Relaxed structures from a DFT study of an adatom of W on free-standing monolayer 2H-MoTe2

They can include metastable forms and reference structures, such as a clean host or a free molecule. Learned potentials proposed many of the starting structures, and made any amorphous part.

A slab (Mo36Te72W, charge +1, net moment 3 μB), relaxed in HSE06:
109
Lattice="21.0747 0 0 -10.5374 18.2512 0 0 0 20" pbc="T T F"
Te 7.018 2.029 7.53
Te 10.536 2.028 7.507
Te 14.055 2.028 7.53
Te -1.763 5.059 7.545
Te 1.762 5.058 7.546
Te 5.269 5.06 7.527
Te 8.781 5.066 7.501
Te 12.292 5.066 7.501
Te 15.804 5.061 7.526
Te -3.515 8.112 7.5
Te 0 8.097 7.522
Te 3.514 8.112 7.501
Te 7.026 8.106 7.5
Te 10.536 8.105 7.498
Te 14.047 8.106 7.5
Te -5.27 11.152 7.501
Te -1.758 11.155 7.503
Te 1.758 11.155 7.503
Te 5.269 11.153 7.502
Te 8.784 11.151 7.522
Te 12.289 11.151 7.521
Te -7.039 14.197 7.545
Te -3.529 14.206 7.526
Te 0 14.2 7.507
Te 3.528 14.206 7.527
Te 7.038 14.197 7.545
Te -1.759 17.239 7.509
Te 1.758 17.24 7.509
Te 3.512 2.025 7.566
Te 17.561 2.025 7.564
Te 10.537 14.187 7.555
Te -5.285 17.25 7.556
Te 5.284 17.25 7.555
Te -0.001 1.995 7.697
Te -8.821 17.258 7.701
Te 8.822 17.26 7.703
Mo 10.537 -0.001 9.297
Mo 5.272 3.043 9.337
Mo 8.786 3.046 9.299
Mo 12.287 3.046 9.299
Mo 15.801 3.044 9.336
Mo -3.524 6.107 9.309
Mo -0.001 6.077 9.331
Mo 3.522 6.106 9.31
Mo 7.033 6.084 9.295
Mo 10.537 6.08 9.289
Mo 14.04 6.084 9.295
Mo -5.27 9.125 9.288
Mo -1.763 9.128 9.294
Mo 1.762 9.128 9.294
Mo 5.269 9.125 9.289
Mo 8.782 9.113 9.292
Mo 12.291 9.113 9.292
Mo -7.014 12.147 9.308
Mo 7.013 12.149 9.309
Mo -3.516 12.162 9.295
Mo 0 12.168 9.291
Mo 3.515 12.162 9.296
Mo 10.537 12.153 9.328
Mo -5.28 15.211 9.334
Mo -1.754 15.214 9.3
Mo 1.753 15.214 9.3
Mo 5.28 15.212 9.334
Mo -3.494 18.248 9.318
Mo 3.493 18.248 9.318
Mo 3.564 0.04 9.391
Mo 17.508 0.041 9.391
Mo 1.826 3.082 9.384
Mo 19.246 3.083 9.383
Mo 8.789 15.125 9.381
Mo 12.286 15.125 9.38
Mo 0.004 0.014 9.565
Te 7.054 2.032 11.102
Te 10.537 2.028 11.086
Te 14.019 2.033 11.102
Te -1.793 5.15 11.133
Te 1.791 5.149 11.134
Te 5.287 5.095 11.098
Te 8.788 5.073 11.084
Te 12.285 5.074 11.084
Te 15.786 5.095 11.097
Te -3.522 8.135 11.09
Te -0.001 8.134 11.088
Te 3.521 8.135 11.091
Te 7.025 8.109 11.08
Te 10.537 8.1 11.081
Te 14.048 8.11 11.079
Te -5.256 11.135 11.09
Te 5.255 11.135 11.091
Te 8.77 11.119 11.094
Te 12.304 11.119 11.094
Te -1.754 11.156 11.081
Te 1.753 11.156 11.082
Te -6.983 14.125 11.133
Te 6.984 14.127 11.135
Te -3.498 14.184 11.092
Te 0 14.191 11.084
Te 3.498 14.185 11.092
Te -5.198 17.229 11.137
Te -1.736 17.232 11.097
Te 1.735 17.232 11.097
Te 5.197 17.229 11.138
Te 3.565 2.06 11.178
Te 17.507 2.061 11.177
Te -0.004 2.284 11.212
Te 10.537 14.12 11.169
Te -8.609 17.108 11.206
Te 8.613 17.114 11.201
W 0.006 0.047 12.502

A slab (Mo36Te72W, net moment 6 μB), relaxed in HSE06:
109
Lattice="21.0747 0 0 -10.5374 18.2512 0 0 0 20" pbc="T T F"
Te 0 2.017 7.196
Te 3.512 2.035 7.174
Te 7.024 2.027 7.171
Te 10.538 2.027 7.167
Te 14.052 2.027 7.172
Te 17.564 2.035 7.174
Te -1.754 5.066 7.184
Te 1.754 5.066 7.183
Te 5.267 5.074 7.171
Te 8.781 5.071 7.168
Te 12.295 5.071 7.167
Te 15.809 5.074 7.171
Te -3.51 8.113 7.179
Te 0 8.111 7.181
Te 3.511 8.113 7.179
Te 7.021 8.112 7.171
Te 10.538 8.114 7.171
Te 14.054 8.112 7.172
Te -5.27 11.157 7.183
Te -1.756 11.154 7.181
Te 1.757 11.154 7.181
Te 5.271 11.157 7.183
Te 8.776 11.152 7.174
Te 12.3 11.152 7.174
Te -7.034 14.201 7.196
Te -3.516 14.195 7.183
Te 0 14.193 7.178
Te 3.517 14.195 7.183
Te 7.035 14.201 7.196
Te 10.538 14.2 7.207
Te -8.784 17.235 7.208
Te -5.263 17.233 7.173
Te -1.754 17.234 7.171
Te 1.754 17.234 7.17
Te 5.264 17.233 7.173
Te 8.786 17.235 7.208
Mo 0.001 0.004 9
Mo 3.536 0.013 8.956
Mo 10.538 0 8.957
Mo 17.54 0.013 8.956
Mo -1.755 3.04 8.975
Mo 1.756 3.041 8.975
Mo 5.271 3.049 8.959
Mo 8.783 3.043 8.954
Mo 12.292 3.043 8.954
Mo 15.806 3.049 8.959
Mo -3.514 6.084 8.965
Mo 0.001 6.085 8.97
Mo 3.515 6.084 8.965
Mo 7.025 6.084 8.957
Mo 10.538 6.083 8.954
Mo 14.051 6.084 8.958
Mo -5.269 9.125 8.965
Mo -1.755 9.126 8.968
Mo 1.756 9.126 8.967
Mo 5.27 9.125 8.964
Mo 8.776 9.121 8.959
Mo 12.299 9.122 8.959
Mo 10.538 12.143 8.956
Mo -7.025 12.169 8.975
Mo -3.511 12.167 8.97
Mo 0.001 12.167 8.967
Mo 3.512 12.167 8.969
Mo 7.026 12.169 8.974
Mo -8.777 15.207 9
Mo -5.27 15.21 8.975
Mo -1.755 15.211 8.964
Mo 1.755 15.211 8.964
Mo 5.271 15.21 8.974
Mo 8.778 15.207 9
Mo -3.506 18.249 8.959
Mo 3.506 18.248 8.959
Te 7.029 2.03 10.742
Te 10.538 2.03 10.742
Te 14.046 2.03 10.741
Te 5.274 5.072 10.749
Te 8.783 5.069 10.742
Te 12.292 5.069 10.743
Te 15.802 5.072 10.749
Te 7.026 8.107 10.749
Te 10.538 8.107 10.742
Te 14.05 8.107 10.749
Te -1.751 17.24 10.748
Te 1.752 17.24 10.749
Te 0 2.042 10.774
Te 3.526 2.037 10.754
Te 17.55 2.037 10.755
Te -1.759 5.074 10.756
Te 1.76 5.074 10.756
Te -3.513 8.111 10.753
Te 0.001 8.113 10.757
Te 3.514 8.111 10.752
Te -5.266 11.149 10.757
Te 5.267 11.149 10.756
Te 8.78 11.139 10.754
Te 12.295 11.139 10.754
Te -1.754 11.153 10.756
Te 1.756 11.153 10.756
Te -7.012 14.189 10.774
Te -3.507 14.196 10.756
Te 0.001 14.197 10.752
Te 3.508 14.196 10.755
Te 7.013 14.188 10.773
Te 10.537 14.183 10.794
Te -8.769 17.244 10.793
Te -5.254 17.244 10.755
Te 5.255 17.244 10.754
Te 8.771 17.243 10.792
W 10.537 16.225 12.833

A slab (Mo36Te72W, net moment 4 μB), relaxed in HSE06:
109
Lattice="21.0747 0 0 -10.5374 18.2512 0 0 0 20" pbc="T T F"
Te 7.015 2.028 7.527
Te 10.536 2.029 7.499
Te 14.058 2.029 7.523
Te 1.76 5.056 7.549
Te 5.264 5.063 7.531
Te 8.778 5.07 7.499
Te 12.292 5.071 7.495
Te 15.809 5.063 7.523
Te -3.511 8.112 7.498
Te 0.001 8.094 7.524
Te 3.512 8.112 7.504
Te 7.025 8.112 7.501
Te 10.536 8.114 7.499
Te 14.048 8.113 7.499
Te -5.269 11.157 7.502
Te -1.757 11.154 7.502
Te 1.757 11.153 7.501
Te 5.268 11.154 7.503
Te 8.785 11.162 7.531
Te 12.289 11.162 7.527
Te -3.53 14.206 7.526
Te -0.001 14.197 7.501
Te 3.528 14.204 7.524
Te 7.04 14.199 7.549
Te -1.759 17.237 7.502
Te 1.757 17.236 7.498
Te 3.51 2.025 7.576
Te 17.569 2.024 7.563
Te -1.756 5.05 7.552
Te -7.042 14.208 7.556
Te 10.539 14.199 7.576
Te -5.288 17.246 7.556
Te 5.286 17.248 7.552
Te 0.008 1.977 7.726
Te 8.83 17.257 7.726
Te -8.842 17.273 7.75
Mo 5.278 3.046 9.338
Mo 8.788 3.046 9.292
Mo 12.287 3.049 9.288
Mo 15.803 3.044 9.329
Mo -3.52 6.11 9.307
Mo 0.002 6.079 9.334
Mo 3.515 6.111 9.313
Mo 7.032 6.09 9.294
Mo 10.538 6.084 9.284
Mo 14.041 6.086 9.288
Mo -5.265 9.126 9.286
Mo -1.762 9.129 9.292
Mo 1.761 9.131 9.295
Mo 5.267 9.127 9.29
Mo 8.78 9.117 9.294
Mo 12.293 9.118 9.292
Mo -7.007 12.15 9.311
Mo -3.511 12.162 9.294
Mo 0.001 12.167 9.287
Mo 3.51 12.16 9.294
Mo 7.003 12.152 9.313
Mo 10.539 12.158 9.337
Mo -5.271 15.211 9.341
Mo -1.75 15.211 9.294
Mo 1.751 15.214 9.292
Mo 5.274 15.211 9.334
Mo -3.488 18.245 9.311
Mo 0.002 18.249 9.286
Mo 3.486 18.245 9.306
Mo 3.596 0.046 9.401
Mo 17.493 0.047 9.39
Mo 1.837 3.095 9.392
Mo 19.243 3.078 9.39
Mo 8.776 15.113 9.392
Mo 12.295 15.115 9.401
Mo 21.043 0.018 9.606
Te 7.058 2.031 11.096
Te 10.539 2.028 11.074
Te 14.02 2.033 11.089
Te -1.794 5.144 11.131
Te 1.789 5.148 11.142
Te 5.287 5.097 11.095
Te 8.789 5.074 11.077
Te 12.287 5.074 11.075
Te 15.787 5.094 11.089
Te -3.52 8.135 11.088
Te -0.001 8.135 11.088
Te 3.518 8.138 11.091
Te 7.024 8.112 11.08
Te 10.538 8.103 11.077
Te 14.051 8.111 11.074
Te -5.251 11.135 11.088
Te 5.25 11.136 11.091
Te 8.767 11.125 11.095
Te 12.308 11.124 11.096
Te -1.751 11.155 11.078
Te 1.751 11.157 11.081
Te -6.974 14.125 11.144
Te 6.974 14.128 11.142
Te -3.49 14.183 11.092
Te 0.001 14.191 11.078
Te 3.492 14.185 11.087
Te -5.182 17.229 11.144
Te -1.731 17.232 11.088
Te 1.733 17.232 11.088
Te 5.186 17.233 11.131
Te 3.572 2.067 11.185
Te 17.505 2.061 11.18
Te -0.005 2.277 11.236
Te 10.533 14.125 11.185
Te 8.563 17.118 11.235
Te -8.529 17.092 11.295
W -10.516 18.239 12.505

A slab (Mo36Te72W, charge -1, net moment 5 μB), relaxed in r2SCAN+rVV10:
109
Lattice="21.2375 0 0 -10.6187 18.3922 0 0 0 20" pbc="T T F"
Te 3.578 2.034 7.39
Te 7.088 2.04 7.406
Te 10.615 2.037 7.395
Te 14.14 2.037 7.41
Te 17.636 2.019 7.371
Te 1.777 5.109 7.426
Te 5.316 5.097 7.415
Te 8.852 5.108 7.397
Te 12.386 5.107 7.394
Te 15.926 5.092 7.413
Te -3.536 8.169 7.398
Te 0.002 8.183 7.394
Te 3.537 8.176 7.407
Te 7.079 8.176 7.398
Te 10.619 8.179 7.398
Te 14.161 8.172 7.401
Te -5.311 11.242 7.399
Te -1.772 11.241 7.405
Te 1.769 11.246 7.399
Te 5.309 11.245 7.401
Te 12.384 11.249 7.409
Te 8.851 11.25 7.412
Te -7.094 14.317 7.425
Te -3.55 14.31 7.407
Te -0.004 14.305 7.399
Te 3.543 14.31 7.409
Te 7.089 14.317 7.425
Te 10.615 14.324 7.438
Te -5.316 17.377 7.429
Te -1.77 17.365 7.396
Te 1.761 17.364 7.394
Te 5.304 17.371 7.428
Te -1.756 5.089 7.454
Te -8.876 17.405 7.51
Te 8.865 17.406 7.516
Te -0.003 2.069 7.568
Mo 3.577 0.047 9.239
Mo 17.641 0.048 9.239
Mo 5.326 3.043 9.213
Mo 15.911 3.038 9.213
Mo 19.267 3.023 9.237
Mo 1.937 3.082 9.238
Mo 8.859 3.064 9.193
Mo 12.37 3.067 9.193
Mo 3.558 6.141 9.203
Mo 7.09 6.133 9.193
Mo 10.621 6.132 9.189
Mo 14.148 6.124 9.192
Mo 17.679 6.145 9.2
Mo 0.033 6.186 9.218
Mo -5.304 9.199 9.191
Mo -1.766 9.196 9.196
Mo 1.758 9.211 9.197
Mo 5.312 9.202 9.192
Mo 8.848 9.196 9.193
Mo 12.389 9.198 9.193
Mo -7.074 12.256 9.202
Mo -3.544 12.265 9.195
Mo 0.001 12.267 9.193
Mo 3.536 12.264 9.196
Mo 7.072 12.26 9.203
Mo 10.619 12.266 9.214
Mo -5.311 15.324 9.216
Mo -1.771 15.327 9.195
Mo 1.762 15.329 9.195
Mo 5.305 15.321 9.217
Mo 8.844 15.302 9.246
Mo 12.387 15.304 9.244
Mo -3.516 18.389 9.201
Mo -0.003 18.384 9.191
Mo 3.506 18.383 9.202
Mo 10.618 18.381 9.336
Te 7.107 2.041 10.997
Te 10.615 2.037 10.988
Te 14.122 2.039 10.994
Te -0.006 2.225 11.02
Te -1.782 5.132 10.982
Te 5.328 5.111 10.99
Te 8.856 5.11 10.985
Te 12.382 5.11 10.987
Te 15.915 5.108 10.988
Te 1.8 5.152 11.013
Te -3.541 8.179 10.992
Te 0.001 8.205 11.013
Te 3.542 8.187 10.986
Te 7.079 8.175 10.986
Te 10.62 8.174 10.984
Te 14.161 8.172 10.981
Te -5.304 11.232 10.991
Te -1.771 11.242 10.984
Te 1.767 11.248 10.991
Te 5.301 11.235 10.992
Te 8.844 11.232 10.994
Te 12.393 11.231 10.995
Te -7.059 14.277 11.015
Te -3.533 14.301 10.996
Te -0.004 14.304 10.989
Te 3.525 14.3 10.996
Te 7.054 14.277 11.019
Te 10.617 14.285 11.038
Te -5.268 17.37 11.007
Te -1.759 17.363 10.995
Te 1.749 17.362 10.997
Te 5.257 17.364 11.009
Te 3.607 2.049 11.08
Te 17.607 2.035 11.1
Te -8.731 17.324 11.1
Te 8.724 17.326 11.1
W -0.002 0.077 12.629

A slab (Mo36Te72W, charge -1, net moment 3 μB), relaxed in r2SCAN+rVV10:
109
Lattice="21.2375 0 0 -10.6187 18.3922 0 0 0 20" pbc="T T F"
Te -3.533 8.183 7.548
Te -5.298 11.241 7.548
Te 7.052 2.04 7.618
Te 10.609 2.039 7.582
Te 14.164 2.039 7.594
Te 17.697 2.043 7.611
Te -1.765 5.11 7.6
Te 1.769 5.085 7.638
Te 5.293 5.087 7.618
Te 8.834 5.1 7.581
Te 12.379 5.102 7.563
Te 15.927 5.099 7.576
Te 0.01 8.167 7.585
Te 3.54 8.173 7.583
Te 7.071 8.167 7.581
Te 10.608 8.169 7.563
Te 14.154 8.172 7.554
Te -1.758 11.246 7.563
Te 1.78 11.245 7.577
Te 5.312 11.247 7.58
Te 8.848 11.247 7.593
Te 12.38 11.244 7.576
Te -7.076 14.308 7.6
Te -3.541 14.317 7.586
Te 0.01 14.311 7.577
Te 3.563 14.319 7.601
Te 7.104 14.328 7.629
Te 10.617 14.304 7.609
Te -5.331 17.381 7.638
Te -1.771 17.371 7.584
Te 1.778 17.369 7.581
Te 5.342 17.381 7.629
Te 3.509 2.026 7.682
Te -0.006 1.999 7.79
Te -8.89 17.387 7.789
Te 8.917 17.41 7.789
Mo -5.303 9.199 9.341
Mo 5.299 3.059 9.438
Mo 8.847 3.064 9.383
Mo 12.38 3.069 9.369
Mo 15.928 3.07 9.396
Mo 19.366 3.121 9.433
Mo -0.002 6.147 9.407
Mo 7.077 6.129 9.383
Mo 10.614 6.128 9.361
Mo 14.148 6.132 9.352
Mo -3.553 6.167 9.359
Mo 3.541 6.158 9.401
Mo -1.771 9.205 9.357
Mo 1.774 9.207 9.375
Mo 5.306 9.203 9.375
Mo 8.848 9.186 9.368
Mo 12.384 9.186 9.352
Mo -7.055 12.231 9.359
Mo -3.532 12.255 9.357
Mo 0.006 12.265 9.365
Mo 3.543 12.262 9.379
Mo 7.066 12.252 9.388
Mo 10.622 12.259 9.395
Mo 12.384 15.211 9.432
Mo -5.296 15.317 9.407
Mo -1.758 15.325 9.375
Mo 1.772 15.329 9.379
Mo 5.317 15.331 9.418
Mo -3.516 18.379 9.401
Mo 0.005 18.386 9.375
Mo 3.525 18.386 9.389
Mo 3.596 0.011 9.493
Mo 17.655 0.072 9.453
Mo 1.808 3.11 9.494
Mo 8.891 15.253 9.451
Mo 0.03 0.016 9.647
Te 14.161 8.176 11.137
Te 7.099 2.038 11.196
Te 10.622 2.042 11.167
Te 14.14 2.051 11.171
Te 5.315 5.128 11.196
Te 8.854 5.112 11.168
Te 12.386 5.115 11.154
Te 15.913 5.136 11.157
Te -1.822 5.195 11.193
Te 1.787 5.194 11.229
Te -3.549 8.201 11.151
Te -0.007 8.208 11.172
Te 3.543 8.205 11.181
Te 7.079 8.178 11.166
Te 10.622 8.169 11.154
Te -5.292 11.219 11.151
Te -1.765 11.242 11.154
Te 1.768 11.248 11.168
Te 5.302 11.234 11.179
Te 8.847 11.22 11.17
Te 12.404 11.213 11.156
Te -7.032 14.217 11.192
Te -3.514 14.282 11.172
Te 0.006 14.299 11.169
Te 3.532 14.3 11.183
Te 7.067 14.265 11.209
Te -5.228 17.343 11.229
Te -1.742 17.358 11.182
Te 1.761 17.366 11.18
Te 5.269 17.379 11.211
Te 3.557 2.053 11.284
Te 17.654 2.083 11.258
Te 10.631 14.246 11.258
Te -0.069 2.378 11.41
Te -8.597 17.145 11.409
Te 8.713 17.291 11.39
W 0.119 0.071 12.452

A slab (Mo36Te72W, charge -1, net moment 1 μB), relaxed in r2SCAN+rVV10:
109
Lattice="21.2375 0 0 -10.6187 18.3922 0 0 0 20" pbc="T T F"
Te -5.147 17.234 8.042
Te 1.741 5.342 8.079
Te 8.661 17.267 8.068
Te 10.602 2.029 8.197
Te 14.129 2.032 8.198
Te 17.663 1.998 8.219
Te 3.541 2.144 8.242
Te -1.76 5.132 8.219
Te 8.813 5.088 8.218
Te 12.366 5.094 8.212
Te 15.922 5.09 8.215
Te 5.279 5.184 8.188
Te -3.56 8.173 8.206
Te 7.074 8.19 8.204
Te 10.604 8.155 8.203
Te 14.14 8.153 8.203
Te -0.028 8.254 8.197
Te 3.535 8.253 8.208
Te -5.32 11.214 8.197
Te -1.776 11.243 8.192
Te 8.831 11.22 8.194
Te 12.374 11.224 8.223
Te 1.759 11.269 8.196
Te 5.292 11.251 8.19
Te -7.07 14.274 8.197
Te -3.513 14.254 8.225
Te 0.008 14.287 8.191
Te 3.515 14.293 8.192
Te 7.036 14.265 8.219
Te 10.579 14.273 8.201
Te -1.711 17.325 8.185
Te 5.235 17.34 8.195
Te 1.757 17.352 8.204
Te -0.027 2.042 8.251
Te 7.052 1.974 8.256
Te -8.917 17.305 8.257
Mo 1.839 1.002 9.998
Mo 8.851 3.032 10
Mo 12.366 3.043 10
Mo 15.89 3.033 9.999
Mo 19.392 3.087 9.999
Mo 5.341 3.19 9.999
Mo 1.775 3.547 9.998
Mo -3.546 6.139 9.999
Mo 10.591 6.119 10
Mo 14.144 6.116 10
Mo 0.029 6.238 9.999
Mo 3.484 6.22 9.999
Mo 7.048 6.162 9.999
Mo -1.799 9.226 10
Mo 5.315 9.239 10
Mo 8.846 9.195 10
Mo 12.373 9.167 10
Mo 15.903 9.183 10
Mo 1.75 9.256 10
Mo -7.066 12.245 10
Mo -3.541 12.208 10
Mo 7.058 12.222 10
Mo 10.573 12.243 10
Mo -0.009 12.266 10
Mo 3.53 12.27 10
Mo 12.375 15.206 9.999
Mo -5.289 15.302 10
Mo -1.724 15.304 10
Mo 1.76 15.303 10
Mo 5.255 15.308 10
Mo 8.798 15.323 9.999
Mo -6.624 18.114 10
Mo -3.497 18.216 10
W 10.219 18.152 9.999
Mo 7.016 18.286 9.999
Mo 0.007 18.38 10
Mo 3.504 18.384 10
Te -0.027 2.043 11.746
Te 7.052 1.975 11.743
Te -8.917 17.306 11.741
Te 10.602 2.029 11.803
Te 14.129 2.033 11.801
Te 17.664 1.998 11.779
Te 3.541 2.143 11.755
Te -1.76 5.132 11.779
Te 8.813 5.088 11.781
Te 12.366 5.094 11.787
Te 15.922 5.09 11.784
Te 5.279 5.184 11.81
Te -3.56 8.172 11.793
Te 7.074 8.19 11.796
Te 10.604 8.155 11.797
Te 14.14 8.153 11.797
Te -0.028 8.254 11.802
Te 3.535 8.252 11.791
Te -5.321 11.213 11.803
Te -1.776 11.243 11.808
Te 8.832 11.22 11.805
Te 12.374 11.224 11.776
Te 1.76 11.269 11.803
Te 5.292 11.251 11.809
Te -7.071 14.274 11.802
Te -3.513 14.254 11.775
Te 0.008 14.286 11.81
Te 3.516 14.293 11.808
Te 7.036 14.266 11.78
Te 10.579 14.273 11.798
Te -1.711 17.325 11.815
Te 5.235 17.34 11.804
Te 1.757 17.352 11.796
Te 1.742 5.341 11.919
Te 8.661 17.267 11.93
Te -5.147 17.234 11.957

A slab (Mo36Te72W, charge -1, net moment 5 μB), relaxed in r2SCAN+rVV10:
109
Lattice="21.2375 0 0 -10.6187 18.3922 0 0 0 20" pbc="T T F"
Te 3.54 2.047 7.39
Te 7.076 2.047 7.37
Te 10.621 2.047 7.355
Te 14.165 2.047 7.37
Te 17.701 2.046 7.39
Te -1.768 5.098 7.391
Te 1.774 5.101 7.387
Te 5.31 5.108 7.37
Te 8.85 5.112 7.353
Te 12.391 5.112 7.353
Te 15.932 5.108 7.37
Te -3.536 8.176 7.359
Te 0.003 8.166 7.371
Te 3.541 8.177 7.358
Te 7.082 8.177 7.355
Te 10.621 8.178 7.353
Te 14.16 8.177 7.355
Te -5.307 11.243 7.358
Te -1.768 11.242 7.36
Te 1.773 11.243 7.36
Te 5.312 11.244 7.359
Te 8.854 11.247 7.369
Te 12.388 11.247 7.37
Te -7.088 14.312 7.387
Te -3.547 14.313 7.371
Te 0.002 14.309 7.36
Te 3.551 14.314 7.371
Te 7.094 14.315 7.391
Te 10.621 14.31 7.39
Te -5.32 17.381 7.391
Te -1.769 17.373 7.359
Te 1.772 17.373 7.358
Te 5.32 17.381 7.387
Te 0.003 2.015 7.49
Te -8.875 17.389 7.489
Te 8.878 17.391 7.489
Mo 10.621 0.005 9.149
Mo 8.855 3.071 9.149
Mo 12.386 3.072 9.149
Mo 7.086 6.137 9.149
Mo 10.621 6.134 9.144
Mo 14.156 6.136 9.149
Mo -5.309 9.199 9.149
Mo 5.313 9.198 9.149
Mo 8.851 9.194 9.149
Mo 12.39 9.194 9.149
Mo 3.574 0.038 9.208
Mo 7.094 0.003 9.161
Mo 14.146 0.002 9.161
Mo 17.66 0.035 9.206
Mo 1.819 3.087 9.206
Mo 5.314 3.069 9.173
Mo 15.928 3.07 9.173
Mo 19.423 3.08 9.208
Mo -3.544 6.145 9.162
Mo 0.004 6.133 9.177
Mo 3.548 6.147 9.161
Mo -1.768 9.2 9.153
Mo 1.774 9.201 9.153
Mo -7.069 12.252 9.161
Mo -3.537 12.262 9.153
Mo 0.002 12.264 9.15
Mo 3.541 12.264 9.153
Mo 7.075 12.254 9.161
Mo 10.62 12.262 9.172
Mo -5.309 15.329 9.177
Mo -1.767 15.33 9.153
Mo 1.769 15.331 9.153
Mo 5.311 15.332 9.177
Mo 8.864 15.284 9.208
Mo 12.383 15.28 9.206
Mo 0.002 0.003 9.318
Te 10.621 2.048 10.941
Te 8.855 5.115 10.94
Te 12.386 5.114 10.94
Te -3.542 8.189 10.948
Te 3.546 8.19 10.949
Te 7.082 8.177 10.941
Te 10.621 8.172 10.94
Te 14.159 8.177 10.941
Te -5.299 11.232 10.949
Te -1.766 11.244 10.944
Te 1.77 11.244 10.944
Te 5.304 11.233 10.948
Te 0.002 14.306 10.944
Te -1.756 17.372 10.948
Te 1.759 17.371 10.949
Te 3.576 2.069 11.007
Te 7.098 2.051 10.951
Te 14.143 2.051 10.95
Te 17.663 2.066 11.007
Te -1.787 5.15 10.973
Te 5.324 5.125 10.95
Te 15.918 5.125 10.951
Te 1.793 5.152 10.976
Te 0.003 8.19 10.951
Te 8.846 11.226 10.951
Te 12.396 11.226 10.95
Te -7.053 14.27 10.975
Te -3.527 14.301 10.951
Te 3.53 14.303 10.951
Te 7.058 14.272 10.973
Te 10.623 14.267 11.007
Te -5.265 17.371 10.973
Te 5.266 17.372 10.975
Te 0.003 2.183 11.051
Te -8.729 17.304 11.051
Te 8.732 17.306 11.051
W 0.002 0.003 12.647

A slab (Mo36Te72W, charge -1, net moment 5 μB), relaxed in HSE06:
109
Lattice="21.0747 0 0 -10.5374 18.2512 0 0 0 20" pbc="T T F"
Te 3.575 2.006 7.36
Te 7.044 2.02 7.394
Te 10.537 2.019 7.381
Te 14.03 2.02 7.395
Te 17.496 2.004 7.358
Te -1.754 5.057 7.441
Te 1.756 5.061 7.437
Te 5.276 5.055 7.401
Te 8.786 5.069 7.38
Te 12.289 5.068 7.38
Te 15.8 5.054 7.403
Te -3.509 8.112 7.388
Te 0 8.13 7.373
Te 3.509 8.113 7.389
Te 7.023 8.112 7.388
Te 10.538 8.117 7.384
Te 14.052 8.111 7.389
Te -5.27 11.158 7.387
Te -1.759 11.156 7.392
Te 1.758 11.157 7.391
Te 5.27 11.159 7.387
Te 8.785 11.165 7.398
Te 12.29 11.164 7.398
Te -7.038 14.207 7.414
Te -3.52 14.199 7.396
Te -0.001 14.194 7.386
Te 3.519 14.199 7.396
Te 7.038 14.207 7.414
Te 10.537 14.216 7.428
Te -5.266 17.238 7.416
Te -1.751 17.228 7.381
Te 1.75 17.228 7.381
Te 5.264 17.237 7.416
Te -8.799 17.271 7.497
Te 8.797 17.272 7.498
Te 0 2.054 7.561
Mo 3.566 0.047 9.217
Mo 17.505 0.047 9.218
Mo 1.965 3.013 9.221
Mo 5.295 3.015 9.193
Mo 8.797 3.042 9.171
Mo 12.276 3.043 9.171
Mo 15.781 3.014 9.194
Mo 19.106 3.005 9.221
Mo 3.539 6.103 9.182
Mo 7.039 6.08 9.171
Mo 10.538 6.085 9.167
Mo 14.036 6.079 9.172
Mo 17.535 6.104 9.182
Mo 0.004 6.166 9.199
Mo -5.265 9.133 9.172
Mo -1.749 9.131 9.178
Mo 1.748 9.134 9.177
Mo 5.266 9.134 9.171
Mo 8.782 9.127 9.172
Mo 12.293 9.127 9.172
Mo -7.019 12.163 9.184
Mo -3.516 12.17 9.177
Mo 0 12.172 9.174
Mo 3.515 12.17 9.176
Mo 7.019 12.164 9.184
Mo 10.538 12.172 9.195
Mo -5.267 15.203 9.197
Mo -1.753 15.208 9.176
Mo 1.751 15.208 9.176
Mo 5.267 15.202 9.197
Mo 8.778 15.184 9.228
Mo 12.295 15.185 9.228
Mo -3.481 18.243 9.181
Mo 0 18.24 9.171
Mo 3.479 18.241 9.182
Mo 10.537 18.23 9.313
Te 7.064 2.023 10.968
Te 10.537 2.02 10.96
Te 14.01 2.022 10.968
Te 0 2.204 10.977
Te -1.779 5.1 10.962
Te 1.782 5.103 10.965
Te 5.288 5.07 10.96
Te 8.79 5.071 10.958
Te 12.285 5.07 10.959
Te 15.787 5.069 10.961
Te -3.516 8.122 10.965
Te 3.516 8.123 10.963
Te 7.024 8.111 10.954
Te 10.537 8.111 10.955
Te 14.051 8.11 10.954
Te 0 8.152 10.998
Te -5.263 11.148 10.966
Te 5.263 11.148 10.966
Te 8.777 11.144 10.967
Te 12.298 11.144 10.968
Te -1.757 11.159 10.96
Te 1.756 11.159 10.961
Te -7.003 14.167 10.991
Te -3.502 14.19 10.97
Te -0.001 14.192 10.963
Te 3.5 14.19 10.97
Te 7.002 14.167 10.991
Te 10.537 14.174 11.013
Te -5.22 17.232 10.981
Te -1.74 17.228 10.969
Te 1.738 17.227 10.97
Te 5.218 17.231 10.981
Te 3.609 2.02 11.072
Te 17.463 2.018 11.076
Te -8.661 17.194 11.073
Te 8.66 17.194 11.072
W -0.001 0.081 12.642
